Relaxed surfaces of SnOTi3 (Pm-3m)

Miller indices refer to the conventional cell with roughly a = 4.2 Å. A slab's termination, or an adsorbate's site, needn't be the most stable one. Unless it was free, the lattice is the bulk crystal's, which may come from another functional.

A (311) slab (9 O, 9 Sn and 27 Ti atoms, net moment 21.2 μB), relaxed in r2SCAN with the first 20 atoms held:
45
Lattice="5.9496 0 0 2.9748 9.8663 0 0 0 26.7504" pbc="T T F"
Ti 2.975 1.794 11.155
Sn 5.95 1.794 11.155
Ti 4.462 6.727 11.155
Ti 7.437 6.727 11.155
O 5.95 5.382 11.79
Ti 1.487 4.036 12.424
Ti 4.462 4.036 12.424
Ti 2.975 8.969 12.424
Sn 5.95 8.969 12.424
O 2.975 2.691 13.058
Ti 1.487 1.345 13.692
Ti 4.462 1.345 13.692
Sn 2.975 6.279 13.692
Ti 5.95 6.279 13.692
O 0 0 14.327
Ti 2.975 3.588 14.961
Sn 5.95 3.588 14.961
Ti 4.462 8.521 14.961
Ti 7.437 8.521 14.961
O 5.95 7.176 15.595
Sn 5.95 0.146 7.334
Ti 5.95 9.65 7.582
Sn 5.95 7.097 8.593
Ti 1.456 2.226 8.732
Ti 4.493 2.226 8.732
Ti 2.975 7.397 8.653
O 2.975 0.924 9.24
Sn 2.975 4.517 9.757
Ti 5.95 4.506 9.901
Ti 4.472 9.426 9.926
Ti 7.427 9.426 9.926
O 2.975 8.074 10.547
Sn 2.975 0.857 16.056
Ti 5.95 0.877 16.148
Ti 4.413 5.745 16.225
Ti 7.487 5.745 16.225
O 2.975 4.384 17.011
Ti 1.495 2.953 17.198
Ti 4.455 2.953 17.198
Sn 2.975 7.882 17.535
Ti 5.95 7.884 17.505
O 5.95 1.794 18.131
Ti 1.432 0.276 18.298
Ti 4.518 0.276 18.298
O 5.95 9.218 18.992

A (111) slab (10 O, 10 Sn and 30 Ti atoms, net moment 33.2 μB), relaxed in r2SCAN:
50
Lattice="5.9496 0 0 0 10.3051 0 0 0 26.8446" pbc="T T F"
O 0 10.252 7.746
Sn 0 3.492 8.425
Ti 1.498 0.936 8.538
Ti 4.452 0.936 8.538
Sn 2.975 8.542 8.486
Ti 2.975 3.412 8.623
Ti 1.457 6.041 8.638
Ti 4.493 6.041 8.638
Ti 0 8.549 8.617
O 2.975 1.694 9.789
O 0 6.874 9.85
Sn 0 0.005 11.006
Ti 1.476 2.573 10.986
Ti 4.474 2.573 10.986
Ti 0 5.137 11.011
Sn 2.975 5.151 10.971
Ti 1.507 7.748 11.014
Ti 4.443 7.748 11.014
Ti 2.975 10.273 10.974
O 0 3.423 12.21
O 2.975 8.599 12.24
Ti 0 1.718 13.422
Sn 2.975 1.718 13.422
Ti 1.486 4.286 13.413
Ti 4.464 4.286 13.413
Sn 0 6.87 13.422
Ti 2.975 6.87 13.422
Ti 1.486 9.454 13.431
Ti 4.464 9.454 13.431
O 0 0.012 14.634
O 2.975 5.141 14.605
Sn 0 3.43 15.839
Ti 1.507 5.992 15.83
Ti 4.443 5.992 15.83
Ti 0 8.603 15.833
Ti 1.476 0.862 15.859
Ti 4.474 0.862 15.859
Ti 2.975 3.467 15.87
Sn 2.975 8.589 15.873
O 0 6.866 16.995
O 2.975 1.741 17.056
Ti 2.975 0.023 18.221
Ti 0 5.191 18.228
Ti 1.457 7.7 18.206
Ti 4.493 7.7 18.206
Ti 1.498 2.499 18.307
Ti 4.452 2.499 18.307
Sn 2.975 5.198 18.359
Sn 0 10.249 18.419
O 0 3.488 19.099

A (311) slab (9 O, 9 Sn and 27 Ti atoms, net moment 20.2 μB), relaxed in r2SCAN with the first 20 atoms held:
45
Lattice="5.9496 0 0 2.9748 9.8663 0 0 0 25.4819" pbc="T T F"
Ti 1.487 1.345 10.521
Ti 4.462 1.345 10.521
Sn 2.975 6.279 10.521
Ti 5.95 6.279 10.521
O 0 0 11.155
Ti 2.975 3.588 11.79
Sn 5.95 3.588 11.79
Ti 4.462 8.521 11.79
Ti 7.437 8.521 11.79
O 5.95 7.176 12.424
Sn 2.975 0.897 13.058
Ti 5.95 0.897 13.058
Ti 4.462 5.83 13.058
Ti 7.437 5.83 13.058
O 2.975 4.485 13.692
Ti 1.487 3.139 14.327
Ti 4.462 3.139 14.327
Sn 2.975 8.072 14.327
Ti 5.95 8.072 14.327
O 5.95 1.794 14.961
O 2.975 7.814 7.636
Sn 5.95 1.949 7.932
Ti 2.975 1.766 8.181
Ti 4.506 6.879 8.287
Ti 7.394 6.879 8.287
O 5.95 5.435 8.523
Ti 2.975 9.201 9.135
Ti 1.426 4.1 9.272
Ti 4.524 4.1 9.272
Sn 5.95 9.036 9.261
O 2.975 2.767 9.899
Sn 5.95 5.384 15.54
Ti 1.496 0.428 15.58
Ti 4.453 0.428 15.58
Ti 2.975 5.411 15.58
O 5.95 8.884 16.225
Ti 4.399 7.606 16.848
Ti 7.5 7.606 16.848
Sn 2.975 2.639 16.918
Ti 5.95 2.561 16.902
O 2.975 6.314 17.633
Ti 1.536 4.894 17.775
Ti 4.414 4.894 17.775
Ti 2.975 0.017 17.93
Sn 2.975 9.804 18.155

A (211) slab (6 O, 6 Sn and 18 Ti atoms, net moment 13.9 μB), relaxed in r2SCAN with the first 10 atoms held:
30
Lattice="5.9496 0 0 0 7.2868 0 0 0 24.1463" pbc="T T F"
Ti 1.487 2.429 10.785
Ti 4.462 2.429 10.785
O 0 1.214 11.644
Sn 0 4.858 11.644
Ti 2.975 4.858 11.644
Ti 1.487 0 12.503
Ti 4.462 0 12.503
Ti 0 2.429 13.361
Sn 2.975 2.429 13.361
O 2.975 6.072 13.361
Ti 1.445 0.063 7.697
Ti 4.504 0.063 7.697
Sn 0 2.482 8.038
O 0 5.979 8.09
Ti 2.975 2.394 8.278
Ti 1.424 4.831 9.085
Ti 4.525 4.831 9.085
O 2.975 3.691 9.896
Ti 0 7.249 9.95
Sn 2.975 7.281 9.996
Ti 1.499 4.854 14.185
Ti 4.45 4.854 14.185
O 0 3.646 15.032
Sn 0 7.274 15.08
Ti 2.975 7.138 15.194
Ti 1.441 2.382 15.891
Ti 4.508 2.382 15.891
O 2.975 1.342 16.44
Ti 0 4.887 16.58
Sn 2.975 4.758 16.852

A (211) slab (12 O, 12 Sn and 36 Ti atoms, net moment 28.4 μB), relaxed in r2SCAN with the first 24 atoms held:
60
Lattice="5.9496 0 0 0 14.5735 0 0 0 25.0051" pbc="T T F"
Ti 1.487 2.429 10.785
Ti 4.462 2.429 10.785
Ti 1.487 9.716 10.785
Ti 4.462 9.716 10.785
O 0 1.214 11.644
Sn 0 4.858 11.644
Ti 2.975 4.858 11.644
O 0 8.501 11.644
Sn 0 12.145 11.644
Ti 2.975 12.145 11.644
Ti 1.487 0 12.503
Ti 4.462 0 12.503
Ti 1.487 7.287 12.503
Ti 4.462 7.287 12.503
Ti 0 2.429 13.361
Sn 2.975 2.429 13.361
O 2.975 6.072 13.361
Ti 0 9.716 13.361
Sn 2.975 9.716 13.361
O 2.975 13.359 13.361
Ti 1.487 4.858 14.22
Ti 4.462 4.858 14.22
Ti 1.487 12.145 14.22
Ti 4.462 12.145 14.22
Ti 1.429 0.109 7.714
Ti 4.521 0.109 7.714
Sn 0 2.522 8.052
Sn 0 9.794 8.139
O 0 13.288 8.087
Ti 2.975 2.453 8.217
Ti 2.975 9.659 8.428
O 0 5.933 8.589
Ti 1.533 4.856 9.093
Ti 4.417 4.856 9.093
Ti 1.425 12.156 9.09
Ti 4.525 12.156 9.09
Ti 0 7.435 9.815
O 2.975 3.617 9.921
Sn 2.975 7.27 9.926
O 2.975 10.988 9.921
Sn 2.975 0.002 9.994
Ti 0 14.525 9.957
Sn 0 7.285 15.011
Ti 2.975 7.335 15.048
Sn 0 0.017 15.079
O 0 3.67 15.084
O 0 10.872 15.084
Ti 2.975 14.425 15.19
Ti 1.442 2.431 15.912
Ti 4.508 2.431 15.912
Ti 1.55 9.704 15.915
Ti 4.4 9.704 15.915
O 2.975 1.354 16.416
Ti 0 12.201 16.577
Ti 0 4.834 16.788
O 2.975 8.572 16.918
Sn 2.975 12.067 16.866
Sn 2.975 4.765 16.953
Ti 1.546 7.178 17.291
Ti 4.404 7.178 17.291

A (310) slab (8 O, 8 Sn and 24 Ti atoms, net moment 21 μB), relaxed in r2SCAN with the first 15 atoms held:
40
Lattice="4.207 0 0 0 13.3038 0 0 0 24.6778" pbc="T T F"
Ti 2.104 3.326 10.676
Ti 2.104 9.978 10.676
Sn 0 1.33 11.341
Ti 0 7.982 11.341
O 2.104 7.982 11.341
Ti 2.104 5.987 12.006
Ti 2.104 12.639 12.006
Ti 0 3.991 12.672
O 2.104 3.991 12.672
Sn 0 10.643 12.672
Ti 2.104 1.996 13.337
Ti 2.104 8.647 13.337
Ti 0 0 14.002
O 2.104 0 14.002
Sn 0 6.652 14.002
Sn 0 0.024 7.364
O 2.104 6.522 7.443
Ti 0 6.71 7.65
Ti 2.104 11.499 8.085
Ti 2.104 4.744 8.375
O 2.104 2.717 8.605
Sn 0 9.391 8.616
Ti 0 2.654 8.722
Ti 2.104 0.745 9.225
Ti 2.104 7.437 9.328
Ti 0 11.954 10.034
O 2.104 12.031 10.014
Sn 0 5.321 10.099
Ti 2.104 11.252 14.605
Ti 2.104 4.685 14.65
Ti 0 9.342 15.218
Sn 0 2.594 15.38
O 2.104 9.214 15.356
Ti 2.104 0.534 15.98
Ti 2.104 7.27 15.978
Ti 0 5.29 16.444
Sn 0 11.98 16.698
O 2.104 5.432 16.809
Ti 2.104 3.446 17.004
Ti 2.104 10.2 17.058

A (210) slab (12 O, 12 Sn and 36 Ti atoms, net moment 8.2 μB), relaxed in r2SCAN:
60
Lattice="8.414 0 0 0 9.4072 0 0 0 25.9886" pbc="T T F"
O 1.776 8.189 7.631
Ti 2.076 3.806 7.722
Ti 8.382 8.662 7.917
Sn 8.375 1.977 8.134
Sn 4.24 2.144 8.193
Ti 2.048 6.584 8.638
Ti 6.482 6.661 8.726
Ti 2.322 0.143 9.003
Ti 6.091 0.244 9.131
O 6.307 4.715 9.215
Ti 8.379 4.569 9.383
O 2.118 4.691 9.473
Ti 4.274 4.7 9.585
Sn 4.254 7.567 9.987
Ti 6.343 2.868 10.164
Ti 2.034 2.763 10.252
Sn 0.042 7.399 10.418
Ti 0.029 0.793 10.835
O 2.147 0.82 10.945
Ti 4.22 1.111 11.022
O 6.354 0.948 11.057
Ti 6.467 5.462 11.247
Ti 1.991 5.423 11.386
Ti 2.312 8.348 11.859
Ti 6.152 8.427 11.859
Sn 8.403 3.641 12.176
Sn 4.237 3.71 12.194
Ti 4.191 6.448 12.744
Ti 2.103 1.882 12.926
O 6.301 6.578 12.944
O 2.094 6.592 13.045
Ti 6.31 1.881 13.063
Ti 8.398 6.722 13.245
Sn 0.03 0.053 13.795
Sn 4.196 0.122 13.812
Ti 1.945 4.743 14.13
Ti 6.519 4.822 14.129
Ti 6.198 7.747 14.602
Ti 2.26 7.708 14.741
O 2.147 2.815 14.932
Ti 0.013 2.651 14.966
O 6.354 2.943 15.043
Ti 4.236 2.97 15.154
Sn 4.249 5.771 15.57
Ti 6.241 1 15.737
Ti 2.136 0.895 15.825
Sn 0.047 5.603 16.002
Ti 0.067 8.47 16.404
O 6.325 8.479 16.516
Ti 4.172 8.601 16.606
O 2.1 8.455 16.774
Ti 1.884 3.519 16.858
Ti 6.529 3.62 16.986
Ti 2.275 6.509 17.263
Ti 6.255 6.586 17.351
Sn 0.033 1.619 17.796
Sn 4.168 1.786 17.855
Ti 4.175 4.508 18.071
Ti 6.283 9.364 18.266
O 5.983 4.981 18.358
